Relaxed surfaces of NiCrO4 (Cmcm)

Miller indices refer to the conventional cell with roughly a = 5.5 Å, b = 8.2 Å, c = 6.1 Å. A slab's termination, or an adsorbate's site, needn't be the most stable one. Unless it was free, the lattice is the bulk crystal's, which may come from another functional.

A (011) slab (8 Cr, 8 Ni and 32 O atoms), relaxed in r2SCAN:
48
Lattice="5.4509 0 0 0 10.1868 0 0 0 23.8209" pbc="T T F"
O 2.725 1.582 6.981
O 2.725 6.751 7.236
O 1.385 9.148 7.244
O 4.066 9.148 7.244
Cr 2.725 8.349 7.755
Ni 0 10.024 8.273
Ni 2.725 5.279 8.365
Cr 2.725 1.825 8.523
O 2.725 3.443 8.822
O 1.31 1.117 9.177
O 4.141 1.117 9.177
O 2.725 8.359 9.383
O 0 3.584 9.604
O 1.39 5.904 9.638
O 4.061 5.904 9.638
O 0 8.666 9.675
Cr 0 5.093 10.163
Ni 0 1.84 10.56
Ni 2.725 7.005 10.76
Cr 0 8.789 11.28
O 0 0.169 11.646
O 0 5.076 11.772
O 1.335 2.574 11.925
O 4.116 2.574 11.925
O 1.391 8.038 11.895
O 4.06 8.038 11.895
O 2.725 5.536 12.048
O 2.725 0.256 12.174
Cr 2.725 1.823 12.539
Ni 0 3.607 13.06
Ni 2.725 8.772 13.26
Cr 2.725 5.519 13.657
O 2.725 1.946 14.144
O 1.335 4.708 14.182
O 4.116 4.708 14.182
O 2.725 7.028 14.215
O 0 2.253 14.436
O 1.416 9.495 14.643
O 4.035 9.495 14.643
O 0 7.169 14.997
Cr 0 8.787 15.297
Ni 2.725 0.589 15.546
Ni 0 5.334 15.454
Cr 0 2.263 16.064
O 1.34 1.464 16.575
O 4.111 1.464 16.575
O 0 3.861 16.583
O 0 9.03 16.838

A (011) slab with OH added as an adsorbate (8 Cr, 1 H, 8 Ni and 33 O atoms, net moment 1 μB), relaxed in r2SCAN with the first 31 atoms held:
50
Lattice="5.4509 0 0 0 10.1868 0 0 0 23.8209" pbc="T T F"
O 2.725 1.582 5.731
O 2.725 6.751 5.986
O 1.385 9.148 5.994
O 4.066 9.148 5.994
Cr 2.725 8.349 6.505
Ni 0 10.024 7.023
Ni 2.725 5.279 7.115
Cr 2.725 1.825 7.273
O 2.725 3.443 7.572
O 1.31 1.117 7.927
O 4.141 1.117 7.927
O 2.725 8.359 8.133
O 0 3.584 8.354
O 1.39 5.904 8.388
O 4.061 5.904 8.388
O 0 8.666 8.425
Cr 0 5.093 8.913
Ni 0 1.84 9.31
Ni 2.725 7.005 9.51
Cr 0 8.789 10.03
O 0 0.169 10.396
O 0 5.076 10.522
O 1.391 8.038 10.645
O 4.06 8.038 10.645
O 1.335 2.574 10.675
O 4.116 2.574 10.675
O 2.725 5.536 10.798
O 2.725 0.256 10.924
Cr 2.725 1.823 11.289
Ni 0 3.607 11.81
Ni 2.725 8.772 12.01
Cr 2.71 5.514 12.414
O 2.734 1.941 12.896
O 4.101 4.685 12.922
O 2.749 7.026 12.943
O 1.277 4.76 12.962
O 0.023 2.211 13.146
O 1.433 9.482 13.385
O 4.059 9.482 13.372
O 0.039 7.129 13.533
Cr 0.019 8.723 13.982
Ni 2.753 0.564 14.282
Ni 5.406 5.407 14.268
Cr 0.037 2.237 14.766
O 0.123 3.852 15.247
O 1.349 1.411 15.302
O 4.128 1.484 15.298
O 4.363 6.031 15.541
O 0.009 8.861 15.53
H 4.243 5.296 16.16

A (011) slab with OH added as an adsorbate (8 Cr, 1 H, 8 Ni and 33 O atoms, net moment 1 μB), relaxed in r2SCAN with the first 31 atoms held:
50
Lattice="5.4509 0 0 0 10.1868 0 0 0 23.8209" pbc="T T F"
O 2.725 1.582 5.731
O 2.725 6.751 5.986
O 1.385 9.148 5.994
O 4.066 9.148 5.994
Cr 2.725 8.349 6.505
Ni 0 10.024 7.023
Ni 2.725 5.279 7.115
Cr 2.725 1.825 7.273
O 2.725 3.443 7.572
O 1.31 1.117 7.927
O 4.141 1.117 7.927
O 2.725 8.359 8.133
O 0 3.584 8.354
O 1.39 5.904 8.388
O 4.061 5.904 8.388
O 0 8.666 8.425
Cr 0 5.093 8.913
Ni 0 1.84 9.31
Ni 2.725 7.005 9.51
Cr 0 8.789 10.03
O 0 0.169 10.396
O 0 5.076 10.522
O 1.391 8.038 10.645
O 4.06 8.038 10.645
O 1.335 2.574 10.675
O 4.116 2.574 10.675
O 2.725 5.536 10.798
O 2.725 0.256 10.924
Cr 2.725 1.823 11.289
Ni 0 3.607 11.81
Ni 2.725 8.772 12.01
Cr 2.715 5.511 12.415
O 2.734 1.949 12.894
O 4.106 4.705 12.936
O 1.279 4.761 12.955
O 2.749 7.027 12.956
O 0.024 2.194 13.127
O 4.069 9.493 13.35
O 1.438 9.483 13.388
O 0.03 7.135 13.578
Cr 0.019 8.747 13.973
Ni 2.758 0.587 14.282
Ni 5.449 5.431 14.324
Cr 0.041 2.225 14.751
O 0.159 3.821 15.211
O 1.341 1.38 15.297
O 4.12 1.492 15.291
O 5.42 8.887 15.531
O 4.759 6.024 15.814
H 4.659 6.989 15.776

A (011) slab (8 Cr, 8 Ni and 32 O atoms), relaxed in HSE06+D4 with the first 31 atoms held:
48
Lattice="5.4509 0 0 0 10.1868 0 0 0 23.8209" pbc="T T F"
O 2.725 1.582 5.731
O 2.725 6.751 5.986
O 1.385 9.148 5.994
O 4.066 9.148 5.994
Cr 2.725 8.349 6.505
Ni 0 10.024 7.023
Ni 2.725 5.279 7.115
Cr 2.725 1.825 7.273
O 2.725 3.443 7.572
O 1.31 1.117 7.927
O 4.141 1.117 7.927
O 2.725 8.359 8.133
O 0 3.584 8.354
O 1.39 5.904 8.388
O 4.061 5.904 8.388
O 0 8.666 8.425
Cr 0 5.093 8.913
Ni 0 1.84 9.31
Ni 2.725 7.005 9.51
Cr 0 8.789 10.03
O 0 0.169 10.396
O 0 5.076 10.522
O 1.391 8.038 10.645
O 4.06 8.038 10.645
O 1.335 2.574 10.675
O 4.116 2.574 10.675
O 2.725 5.536 10.798
O 2.725 0.256 10.924
Cr 2.725 1.823 11.289
Ni 0 3.607 11.81
Ni 2.725 8.772 12.01
Cr 2.725 5.506 12.392
O 2.725 1.952 12.863
O 1.358 4.718 12.93
O 4.093 4.718 12.93
O 2.725 6.982 12.964
O 0 2.251 13.228
O 1.398 9.486 13.41
O 4.053 9.486 13.41
O 0 7.19 13.741
Cr 0 8.785 14.048
Ni 0 5.338 14.214
Ni 2.725 0.578 14.323
Cr 0 2.27 14.832
O 1.324 1.486 15.345
O 4.126 1.486 15.345
O 0 3.846 15.351
O 0 9.005 15.574

A (011) slab with OH added as an adsorbate (8 Cr, 1 H, 8 Ni and 33 O atoms, net moment 1 μB), relaxed in HSE06+D4 with the first 31 atoms held:
50
Lattice="5.4509 0 0 0 10.1868 0 0 0 23.8209" pbc="T T F"
O 2.725 1.582 5.731
O 2.725 6.751 5.986
O 1.385 9.148 5.994
O 4.066 9.148 5.994
Cr 2.725 8.349 6.505
Ni 0 10.024 7.023
Ni 2.725 5.279 7.115
Cr 2.725 1.825 7.273
O 2.725 3.443 7.572
O 1.31 1.117 7.927
O 4.141 1.117 7.927
O 2.725 8.359 8.133
O 0 3.584 8.354
O 1.39 5.904 8.388
O 4.061 5.904 8.388
O 0 8.666 8.425
Cr 0 5.093 8.913
Ni 0 1.84 9.31
Ni 2.725 7.005 9.51
Cr 0 8.789 10.03
O 0 0.169 10.396
O 0 5.076 10.522
O 1.391 8.038 10.645
O 4.06 8.038 10.645
O 1.335 2.574 10.675
O 4.116 2.574 10.675
O 2.725 5.536 10.798
O 2.725 0.256 10.924
Cr 2.725 1.823 11.289
Ni 0 3.607 11.81
Ni 2.725 8.772 12.01
Cr 2.713 5.499 12.397
O 2.735 1.95 12.865
O 4.077 4.689 12.917
O 2.75 6.977 12.944
O 1.295 4.766 12.952
O 0.031 2.19 13.177
O 1.421 9.472 13.402
O 4.082 9.468 13.389
O 0.047 7.143 13.522
Cr 0.024 8.713 13.977
Ni 2.76 0.553 14.303
Ni 5.422 5.407 14.255
Cr 0.044 2.245 14.771
O 0.129 3.85 15.232
O 1.337 1.438 15.317
O 4.147 1.52 15.311
O 4.372 6.019 15.525
O 0.016 8.825 15.509
H 4.259 5.282 16.138
